Relaxed structures: P-3m1 MgCl2(0001) on Imma Zn2SnO4(011) [spinel (111)]

6 cells of MgCl2(0001) on 2 of Zn2SnO4(011), with [1-100] along [100]; the film is strained by −1.6% and −4.4% in the plane and +3.3% along its normal. The learned potential PET-MAD placed the film on the substrate, for up to three pairs of terminations. DFT then relaxed up to 6 Å on each side of the interface, with the rest of the substrate held and the rest of the film rigid, and the same atoms of each slab alone.

The interface (48 Cl, 24 Mg, 80 O, 20 Sn and 40 Zn atoms), relaxed in r2SCAN+rVV10:
212
Lattice="5.9844 0 0 0 10.6713 0 0 0 61.44" pbc="T T F"
O 1.141 1.829 6.634
O 4.209 2.967 6.632
O 1.849 7.165 6.632
O 4.768 8.301 6.634
Zn 2.827 1.986 7.33
Zn 0.166 7.317 7.328
Sn 5.843 2.857 7.657
Sn 3.134 8.191 7.656
Zn 2.961 4.968 8.627
Zn 0.034 10.305 8.628
O 1.291 4.007 8.863
O 1.703 9.341 8.863
O 4.59 4.036 9.094
O 4.386 9.373 9.094
O 2.933 1.401 9.245
O 5.865 1.467 9.166
O 0.055 6.736 9.245
O 3.105 6.803 9.166
Sn 0.003 4.966 10.249
Sn 2.99 10.302 10.248
Zn 1.426 2.261 10.327
Zn 1.562 7.598 10.327
Zn 4.45 2.323 10.36
Zn 4.523 7.658 10.359
O 0.018 3.263 11.404
O 2.971 8.599 11.404
O 1.583 0.518 11.547
O 1.408 5.852 11.548
O 4.378 0.527 11.572
O 2.961 3.04 11.571
O 4.598 5.862 11.572
O 0.026 8.376 11.571
Zn 2.992 4.864 12.28
Zn 0 10.199 12.28
Sn 2.992 1.431 12.831
Sn 0 6.766 12.831
Zn 0 3.333 13.382
Zn 2.992 8.669 13.382
O 1.593 2.337 14.099
O 4.391 2.337 14.099
O 0 5.174 14.107
O 1.399 7.672 14.099
O 4.585 7.672 14.099
O 2.992 10.51 14.107
O 2.992 4.968 14.255
O 0 10.304 14.255
Zn 1.496 0.585 15.361
Zn 4.488 0.585 15.361
Sn 2.992 3.253 15.361
Zn 1.496 5.92 15.361
Zn 4.488 5.92 15.361
Sn 0 8.588 15.361
O 2.992 1.537 16.466
O 0 6.873 16.466
O 0 1.331 16.614
O 1.593 4.168 16.623
O 4.391 4.168 16.623
O 2.992 6.667 16.614
O 1.399 9.504 16.623
O 4.585 9.504 16.623
Zn 0 3.172 17.34
Zn 2.992 8.508 17.34
Sn 2.992 5.075 17.891
Sn 0 10.41 17.891
Zn 2.992 1.641 18.442
Zn 0 6.977 18.442
O 1.399 0.645 19.16
O 4.585 0.645 19.16
O 2.992 3.482 19.168
O 1.593 5.981 19.16
O 4.391 5.981 19.16
O 0 8.818 19.168
O 0 3.276 19.316
O 2.992 8.612 19.316
Sn 0 1.561 20.421
Zn 1.496 4.229 20.421
Zn 4.488 4.229 20.421
Sn 2.992 6.897 20.421
Zn 1.496 9.565 20.421
Zn 4.488 9.565 20.421
O 2.992 5.181 21.527
O 0 10.517 21.527
O 1.399 2.477 21.683
O 4.585 2.477 21.683
O 0 4.975 21.675
O 1.593 7.812 21.683
O 4.391 7.812 21.683
O 2.992 10.311 21.675
Zn 2.992 1.48 22.4
Zn 0 6.816 22.4
Sn 0 3.383 22.951
Sn 2.992 8.719 22.951
Zn 2.992 5.286 23.503
Zn 0 10.621 23.503
O 0 1.791 24.228
O 1.399 4.289 24.22
O 4.585 4.289 24.22
O 2.992 7.126 24.228
O 1.593 9.625 24.22
O 4.391 9.625 24.22
O 2.992 1.585 24.376
O 0 6.921 24.376
Zn 1.496 2.537 25.482
Zn 4.488 2.537 25.482
Sn 0 5.205 25.482
Zn 1.496 7.873 25.482
Zn 4.488 7.873 25.482
Sn 2.992 10.541 25.482
O 0.023 3.499 26.585
O 3.015 8.835 26.585
O 4.364 0.799 26.728
O 2.982 3.223 26.737
O 1.371 6.135 26.729
O 5.974 8.558 26.737
O 1.613 0.786 26.752
O 4.605 6.122 26.752
Zn 2.99 5.106 27.277
Zn 5.982 10.442 27.277
Sn 2.997 1.665 28.071
Sn 0.005 7.001 28.072
Zn 0.17 3.642 28.546
Zn 3.162 8.978 28.546
O 4.527 2.665 29.194
O 2.794 5.185 29.157
O 1.536 8.001 29.194
O 5.792 10.524 29.157
O 2.994 0.099 29.398
O 1.659 2.599 29.433
O 5.983 5.435 29.397
O 4.652 7.936 29.434
Sn 3.21 3.692 30.425
Sn 0.219 9.028 30.426
Zn 4.806 0.972 30.475
Zn 1.817 6.31 30.475
Zn 1.844 0.948 30.878
Zn 4.84 6.283 30.881
O 3.386 1.99 31.507
O 0.396 7.326 31.507
O 3.358 5.326 31.617
O 0.364 10.661 31.619
Cl 2.473 0.059 34.142
Cl 5.459 1.868 34.145
Cl 5.465 5.394 34.142
Cl 2.466 7.203 34.146
Cl 2.436 3.623 34.163
Cl 5.428 8.959 34.163
Mg 0.45 0.074 35.532
Mg 3.448 1.85 35.544
Mg 3.443 5.409 35.533
Mg 0.456 7.186 35.545
Mg 0.453 3.624 35.591
Mg 3.445 8.96 35.591
Cl 4.437 0.082 36.967
Cl 1.445 1.834 36.968
Cl 4.421 3.633 36.966
Cl 1.445 5.418 36.968
Cl 4.437 7.17 36.969
Cl 1.429 8.969 36.966
Cl 2.379 0.069 40.078
Cl 5.372 1.847 40.078
Cl 2.379 3.626 40.078
Cl 5.372 5.404 40.078
Cl 2.379 7.183 40.078
Cl 5.372 8.961 40.078
Mg 0.375 0.07 41.488
Mg 3.367 1.848 41.488
Mg 0.375 3.627 41.488
Mg 3.367 5.405 41.488
Mg 0.375 7.184 41.488
Mg 3.367 8.962 41.488
Cl 4.354 0.069 42.898
Cl 1.362 1.847 42.898
Cl 4.354 3.626 42.898
Cl 1.362 5.404 42.898
Cl 4.354 7.183 42.898
Cl 1.362 8.961 42.898
Cl 2.379 0.069 46.115
Cl 5.372 1.847 46.115
Cl 2.379 3.626 46.115
Cl 5.372 5.404 46.115
Cl 2.379 7.183 46.115
Cl 5.372 8.961 46.115
Mg 0.375 0.07 47.525
Mg 3.367 1.848 47.525
Mg 0.375 3.627 47.525
Mg 3.367 5.405 47.525
Mg 0.375 7.184 47.525
Mg 3.367 8.962 47.525
Cl 4.354 0.069 48.935
Cl 1.362 1.847 48.935
Cl 4.354 3.626 48.935
Cl 1.362 5.404 48.935
Cl 4.354 7.183 48.935
Cl 1.362 8.961 48.935
Cl 2.31 0.069 52.009
Cl 5.302 1.847 52.009
Cl 2.31 3.626 52.009
Cl 5.302 5.404 52.009
Cl 2.31 7.183 52.009
Cl 5.302 8.962 52.009
Mg 0.306 0.073 53.416
Mg 3.298 1.852 53.416
Mg 0.306 3.63 53.416
Mg 3.298 5.409 53.416
Mg 0.306 7.187 53.416
Mg 3.298 8.966 53.416
Cl 4.286 0.07 54.833
Cl 1.294 1.849 54.833
Cl 4.286 3.627 54.833
Cl 1.294 5.406 54.833
Cl 4.286 7.184 54.833
Cl 1.294 8.963 54.833

The strained slab of P-3m1 MgCl2(0001) alone (48 Cl and 24 Mg atoms), relaxed in r2SCAN+rVV10:
72
Lattice="5.9844 0 0 0 10.6713 0 0 0 34.56" pbc="T T F"
Cl 2.42 0.069 6.936
Cl 5.413 1.848 6.936
Cl 2.42 3.626 6.936
Cl 5.413 5.405 6.936
Cl 2.42 7.183 6.936
Cl 5.413 8.962 6.936
Mg 0.414 0.072 8.352
Mg 3.406 1.851 8.352
Mg 0.414 3.629 8.352
Mg 3.406 5.408 8.352
Mg 0.414 7.186 8.352
Mg 3.406 8.965 8.352
Cl 4.395 0.071 9.758
Cl 1.403 1.85 9.758
Cl 4.395 3.628 9.758
Cl 1.403 5.407 9.758
Cl 4.395 7.186 9.758
Cl 1.403 8.964 9.758
Cl 2.396 0.071 12.868
Cl 5.389 1.85 12.868
Cl 2.396 3.628 12.868
Cl 5.389 5.407 12.868
Cl 2.396 7.185 12.868
Cl 5.389 8.964 12.868
Mg 0.392 0.072 14.278
Mg 3.384 1.851 14.278
Mg 0.392 3.629 14.278
Mg 3.384 5.408 14.278
Mg 0.392 7.186 14.278
Mg 3.384 8.965 14.278
Cl 4.372 0.071 15.688
Cl 1.379 1.85 15.688
Cl 4.372 3.628 15.688
Cl 1.379 5.407 15.688
Cl 4.372 7.186 15.688
Cl 1.379 8.964 15.688
Cl 2.396 0.071 18.906
Cl 5.389 1.85 18.906
Cl 2.396 3.628 18.906
Cl 5.389 5.407 18.906
Cl 2.396 7.185 18.906
Cl 5.389 8.964 18.906
Mg 0.392 0.072 20.316
Mg 3.384 1.851 20.316
Mg 0.392 3.629 20.316
Mg 3.384 5.408 20.316
Mg 0.392 7.186 20.316
Mg 3.384 8.965 20.316
Cl 4.372 0.071 21.726
Cl 1.379 1.85 21.726
Cl 4.372 3.628 21.726
Cl 1.379 5.407 21.726
Cl 4.372 7.186 21.726
Cl 1.379 8.964 21.726
Cl 2.327 0.071 24.799
Cl 5.319 1.85 24.799
Cl 2.327 3.629 24.799
Cl 5.319 5.407 24.799
Cl 2.327 7.186 24.799
Cl 5.319 8.964 24.799
Mg 0.323 0.076 26.207
Mg 3.315 1.854 26.207
Mg 0.323 3.633 26.207
Mg 3.315 5.411 26.207
Mg 0.323 7.19 26.207
Mg 3.315 8.969 26.207
Cl 4.303 0.073 27.624
Cl 1.311 1.851 27.624
Cl 4.303 3.63 27.624
Cl 1.311 5.408 27.624
Cl 4.303 7.187 27.624
Cl 1.311 8.965 27.624

The interface (48 Cl, 24 Mg, 80 O, 20 Sn and 40 Zn atoms), relaxed in r2SCAN+rVV10:
212
Lattice="5.9844 0 0 0 10.6713 0 0 0 61.44" pbc="T T F"
O 0.385 3.166 6.56
O 3.375 8.499 6.564
O 3.368 1.16 6.695
O 0.375 6.496 6.699
Zn 1.829 2.198 7.355
Zn 4.825 7.536 7.351
Zn 4.784 2.167 7.737
Zn 1.789 7.5 7.742
Sn 0.211 4.777 7.761
Sn 3.202 10.114 7.761
O 1.658 0.525 8.786
O 3.005 3.026 8.824
O 4.651 5.859 8.784
O 0.009 8.362 8.825
O 4.524 0.464 9.005
O 5.816 3.26 9.032
O 1.532 5.799 9.007
O 2.813 8.6 9.033
Zn 3.155 4.82 9.665
Zn 0.162 10.155 9.664
Sn 3.001 1.45 10.142
Sn 0.007 6.785 10.142
Zn -0.001 3.353 10.913
Zn 2.991 8.686 10.915
O 1.611 2.333 11.459
O 4.368 2.323 11.485
O 5.977 5.226 11.478
O 1.374 7.657 11.484
O 4.604 7.669 11.46
O 2.985 10.561 11.477
O 3.014 4.961 11.623
O 0.022 10.297 11.623
Zn 1.496 0.585 12.728
Zn 4.488 0.585 12.728
Sn 2.992 3.253 12.728
Zn 1.496 5.92 12.728
Zn 4.488 5.92 12.728
Sn 0 8.588 12.728
O 2.992 1.537 13.833
O 0 6.873 13.833
O 0 1.331 13.982
O 1.593 4.168 13.99
O 4.391 4.168 13.99
O 2.992 6.667 13.982
O 1.399 9.504 13.99
O 4.585 9.504 13.99
Zn 0 3.172 14.707
Zn 2.992 8.508 14.707
Sn 2.992 5.075 15.258
Sn 0 10.41 15.258
Zn 2.992 1.641 15.809
Zn 0 6.977 15.809
O 1.399 0.645 16.527
O 4.585 0.645 16.527
O 2.992 3.482 16.535
O 1.593 5.981 16.527
O 4.391 5.981 16.527
O 0 8.818 16.535
O 0 3.276 16.683
O 2.992 8.612 16.683
Sn 0 1.561 17.788
Zn 1.496 4.229 17.788
Zn 4.488 4.229 17.788
Sn 2.992 6.897 17.788
Zn 1.496 9.565 17.788
Zn 4.488 9.565 17.788
O 2.992 5.181 18.894
O 0 10.517 18.894
O 0 4.975 19.042
O 2.992 10.311 19.042
O 1.399 2.477 19.05
O 4.585 2.477 19.05
O 1.593 7.812 19.05
O 4.391 7.812 19.05
Zn 2.992 1.48 19.767
Zn 0 6.816 19.767
Sn 0 3.383 20.319
Sn 2.992 8.719 20.319
Zn 2.992 5.286 20.87
Zn 0 10.621 20.87
O 0 1.791 21.595
O 1.399 4.289 21.587
O 4.585 4.289 21.587
O 2.992 7.126 21.595
O 1.593 9.625 21.587
O 4.391 9.625 21.587
O 2.992 1.585 21.744
O 0 6.921 21.744
Zn 1.496 2.537 22.849
Zn 4.488 2.537 22.849
Sn 0 5.205 22.849
Zn 1.496 7.873 22.849
Zn 4.488 7.873 22.849
Sn 2.992 10.541 22.849
O 0 3.49 23.954
O 2.992 8.825 23.954
O 1.593 0.785 24.111
O 4.391 0.785 24.111
O 2.992 3.284 24.102
O 1.399 6.121 24.111
O 4.585 6.121 24.111
O 0 8.619 24.102
Zn 2.992 5.125 24.828
Zn 0 10.46 24.828
Sn 2.992 1.692 25.379
Sn 0 7.027 25.379
Zn 0 3.594 25.93
Zn 2.992 8.93 25.93
O 3.052 0.088 26.642
O 1.604 2.581 26.631
O 4.393 2.625 26.641
O 4.583 7.938 26.648
O 5.97 5.44 26.655
O 1.411 7.93 26.653
O 3.052 5.215 26.82
O 0.064 10.542 26.782
Zn 4.635 0.938 27.811
Zn 1.518 6.166 27.83
Zn 1.647 0.725 27.941
Sn 2.946 3.515 27.925
Sn 5.962 8.849 27.889
Zn 4.566 6.032 28.091
O 3.12 1.772 28.967
O 1.374 4.401 29.006
O 0.01 7.159 29.011
O 0.206 1.441 29.081
O 4.524 9.813 29.092
O 2.997 6.827 29.162
O 1.368 9.693 29.237
Zn 2.999 8.685 29.376
O 4.137 4.384 29.474
Zn 0.544 2.953 30.297
Sn 5.783 0.032 30.511
Sn 2.532 5.242 30.503
Zn 3.61 2.396 30.811
Zn 0.441 7.624 30.918
O 5.246 1.741 31.449
O 2.14 3.431 31.376
O 1.627 6.443 31.688
O 5.739 9.179 31.667
Cl 3.071 1.824 34.209
Cl 0.073 3.631 34.206
Cl 3.096 5.384 34.214
Cl 0.053 7.178 34.235
Cl 3.062 8.966 34.197
Cl 0.089 0.085 34.26
Mg 5.08 1.851 35.632
Mg 2.08 3.616 35.605
Mg 2.081 7.177 35.597
Mg 5.067 8.96 35.625
Mg 2.082 0.058 35.658
Mg 5.079 5.395 35.651
Cl 4.089 0.064 37.047
Cl 1.102 1.858 37.046
Cl 4.082 3.612 37.039
Cl 1.109 5.397 37.029
Cl 4.073 7.181 37.036
Cl 1.094 8.942 37.04
Cl 0.139 0.054 40.155
Cl 3.131 1.833 40.155
Cl 0.139 3.611 40.155
Cl 3.131 5.39 40.155
Cl 0.139 7.168 40.155
Cl 3.131 8.947 40.155
Mg 2.143 0.055 41.565
Mg 5.135 1.833 41.565
Mg 2.143 3.612 41.565
Mg 5.135 5.391 41.565
Mg 2.143 7.169 41.565
Mg 5.135 8.948 41.565
Cl 4.148 0.054 42.975
Cl 1.156 1.833 42.975
Cl 4.148 3.611 42.975
Cl 1.156 5.39 42.975
Cl 4.148 7.168 42.975
Cl 1.156 8.947 42.975
Cl 0.139 0.054 46.193
Cl 3.131 1.833 46.193
Cl 0.139 3.611 46.193
Cl 3.131 5.39 46.193
Cl 0.139 7.168 46.193
Cl 3.131 8.947 46.193
Mg 2.143 0.055 47.603
Mg 5.135 1.833 47.603
Mg 2.143 3.612 47.603
Mg 5.135 5.391 47.603
Mg 2.143 7.169 47.603
Mg 5.135 8.948 47.603
Cl 4.148 0.054 49.013
Cl 1.156 1.833 49.013
Cl 4.148 3.611 49.013
Cl 1.156 5.39 49.013
Cl 4.148 7.168 49.013
Cl 1.156 8.947 49.013
Cl 0.208 0.054 52.086
Cl 3.2 1.833 52.086
Cl 0.208 3.611 52.086
Cl 3.2 5.39 52.086
Cl 0.208 7.168 52.086
Cl 3.2 8.947 52.086
Mg 2.212 0.059 53.494
Mg 5.204 1.837 53.494
Mg 2.212 3.616 53.494
Mg 5.204 5.394 53.494
Mg 2.212 7.173 53.494
Mg 5.204 8.951 53.494
Cl 4.216 0.056 54.91
Cl 1.224 1.834 54.91
Cl 4.216 3.613 54.91
Cl 1.224 5.391 54.91
Cl 4.216 7.17 54.91
Cl 1.224 8.948 54.91

The interface (48 Cl, 24 Mg, 80 O, 20 Sn and 40 Zn atoms), relaxed in r2SCAN+rVV10:
212
Lattice="5.9844 0 0 0 10.6713 0 0 0 61.44" pbc="T T F"
O 5.638 3.156 6.598
O 2.613 8.488 6.618
O 2.659 1.161 6.745
O 5.6 6.487 6.735
Zn 4.21 2.187 7.445
Zn 1.146 7.531 7.368
Zn 1.227 2.181 7.766
Sn 5.777 4.772 7.803
Zn 4.189 7.495 7.781
Sn 2.795 10.119 7.804
O 4.339 0.532 8.844
O 1.332 5.837 8.829
O 2.949 3.024 8.861
O 0.009 8.357 8.863
O 1.465 0.47 9.043
O 4.453 5.805 9.047
O 0.108 3.233 9.074
O 3.205 8.623 9.084
Zn 2.838 4.819 9.711
Zn 5.829 10.152 9.704
Sn 2.984 1.45 10.188
Sn 0.001 6.785 10.181
Zn 5.98 3.354 10.957
Zn 2.993 8.69 10.963
O 1.613 2.323 11.524
O 4.37 2.333 11.508
O 0.008 5.227 11.522
O 1.383 7.667 11.505
O 4.613 7.655 11.524
O 2.994 10.564 11.526
O 2.97 4.962 11.669
O 5.96 10.295 11.665
Zn 1.496 0.585 12.773
Zn 4.488 0.585 12.773
Sn 2.992 3.253 12.773
Zn 1.496 5.92 12.773
Zn 4.488 5.92 12.773
Sn 0 8.588 12.773
O 2.992 1.537 13.878
O 0 6.873 13.878
O 0 1.331 14.026
O 1.593 4.168 14.034
O 4.391 4.168 14.034
O 2.992 6.667 14.026
O 1.399 9.504 14.034
O 4.585 9.504 14.034
Zn 0 3.172 14.752
Zn 2.992 8.508 14.752
Sn 2.992 5.075 15.303
Sn 0 10.41 15.303
Zn 2.992 1.641 15.854
Zn 0 6.977 15.854
O 1.399 0.645 16.571
O 4.585 0.645 16.571
O 2.992 3.482 16.579
O 1.593 5.981 16.571
O 4.391 5.981 16.571
O 0 8.818 16.579
O 0 3.276 16.728
O 2.992 8.612 16.728
Sn 0 1.561 17.833
Zn 1.496 4.229 17.833
Zn 4.488 4.229 17.833
Sn 2.992 6.897 17.833
Zn 1.496 9.565 17.833
Zn 4.488 9.565 17.833
O 2.992 5.181 18.938
O 0 10.517 18.938
O 1.399 2.477 19.095
O 4.585 2.477 19.095
O 0 4.975 19.087
O 1.593 7.812 19.095
O 4.391 7.812 19.095
O 2.992 10.311 19.087
Zn 2.992 1.48 19.812
Zn 0 6.816 19.812
Sn 0 3.383 20.363
Sn 2.992 8.719 20.363
Zn 2.992 5.286 20.914
Zn 0 10.621 20.914
O 0 1.791 21.64
O 1.399 4.289 21.632
O 4.585 4.289 21.632
O 2.992 7.126 21.64
O 1.593 9.625 21.632
O 4.391 9.625 21.632
O 2.992 1.585 21.788
O 0 6.921 21.788
Zn 1.496 2.537 22.893
Zn 4.488 2.537 22.893
Sn 0 5.205 22.893
Zn 1.496 7.873 22.893
Zn 4.488 7.873 22.893
Sn 2.992 10.541 22.893
O 0 3.49 23.999
O 2.992 8.825 23.999
O 2.992 3.284 24.147
O 0 8.619 24.147
O 1.593 0.785 24.155
O 4.391 0.785 24.155
O 1.399 6.121 24.155
O 4.585 6.121 24.155
Zn 2.992 5.125 24.873
Zn 0 10.46 24.873
Sn 2.992 1.692 25.424
Sn 0 7.027 25.424
Zn 0 3.594 25.975
Zn 2.992 8.93 25.975
O 3.036 0.086 26.666
O 1.601 2.584 26.733
O 4.387 2.605 26.701
O 0.065 5.411 26.668
O 4.567 7.905 26.675
O 1.367 7.964 26.662
O 2.976 5.156 26.879
O 5.924 10.515 26.861
Zn 1.574 0.708 27.879
Zn 4.61 0.905 27.914
Zn 4.592 6.061 27.874
Zn 1.675 6.333 27.862
Sn 5.862 8.805 28.024
Sn 2.971 3.465 28.051
O 3.109 1.678 29.031
O 0.118 7.013 28.97
O 3.223 7.007 29.034
O 1.385 9.675 29.048
O 0.219 1.605 29.139
O 4.435 4.371 29.158
O 4.701 9.685 29.55
O 1.778 4.391 29.576
Zn 0.042 3.441 29.678
Zn 2.737 8.694 30.146
Sn 0.291 0.1 30.548
Sn 3.237 5.65 30.523
Zn 3.4 0.902 30.837
Zn 0.282 6.554 30.893
O 2.033 7.013 31.379
O 2.053 10.367 31.397
O 4.876 5.545 31.56
O 5.053 1.127 31.652
Cl 1.003 1.5 34.129
Cl 3.962 3.278 34.079
Cl 0.993 5.056 34.094
Cl 0.947 8.617 34.144
Cl 3.961 6.876 34.166
Cl 3.96 10.354 34.167
Mg 4.958 1.494 35.495
Mg 1.975 3.275 35.536
Mg 4.954 5.06 35.492
Mg 1.96 6.842 35.542
Mg 4.952 8.616 35.607
Mg 1.964 10.389 35.557
Cl 2.971 1.509 36.944
Cl 5.938 3.283 36.911
Cl 2.96 5.05 36.931
Cl 5.95 6.808 36.957
Cl 2.93 8.611 36.989
Cl 5.948 10.414 36.967
Cl 0.917 1.5 40.08
Cl 3.909 3.278 40.08
Cl 0.917 5.057 40.08
Cl 3.909 6.836 40.08
Cl 0.917 8.614 40.08
Cl 3.909 10.393 40.08
Mg 4.897 1.501 41.49
Mg 1.905 3.279 41.49
Mg 4.897 5.058 41.49
Mg 1.905 6.837 41.49
Mg 4.897 8.615 41.49
Mg 1.905 10.394 41.49
Cl 2.892 1.5 42.9
Cl 5.884 3.279 42.9
Cl 2.892 5.057 42.9
Cl 5.884 6.836 42.9
Cl 2.892 8.614 42.9
Cl 5.884 10.393 42.9
Cl 0.917 1.5 46.118
Cl 3.909 3.278 46.118
Cl 0.917 5.057 46.118
Cl 3.909 6.836 46.118
Cl 0.917 8.614 46.118
Cl 3.909 10.393 46.118
Mg 4.897 1.501 47.528
Mg 1.905 3.279 47.528
Mg 4.897 5.058 47.528
Mg 1.905 6.837 47.528
Mg 4.897 8.615 47.528
Mg 1.905 10.394 47.528
Cl 2.892 1.5 48.938
Cl 5.884 3.279 48.938
Cl 2.892 5.057 48.938
Cl 5.884 6.836 48.938
Cl 2.892 8.614 48.938
Cl 5.884 10.393 48.938
Cl 0.848 1.5 52.011
Cl 3.84 3.279 52.011
Cl 0.848 5.057 52.011
Cl 3.84 6.836 52.011
Cl 0.848 8.614 52.011
Cl 3.84 10.393 52.011
Mg 4.828 1.504 53.419
Mg 1.836 3.283 53.419
Mg 4.828 5.062 53.419
Mg 1.836 6.84 53.419
Mg 4.828 8.619 53.419
Mg 1.836 10.397 53.419
Cl 2.824 1.502 54.835
Cl 5.816 3.28 54.835
Cl 2.824 5.059 54.835
Cl 5.816 6.837 54.835
Cl 2.824 8.616 54.835
Cl 5.816 10.394 54.835
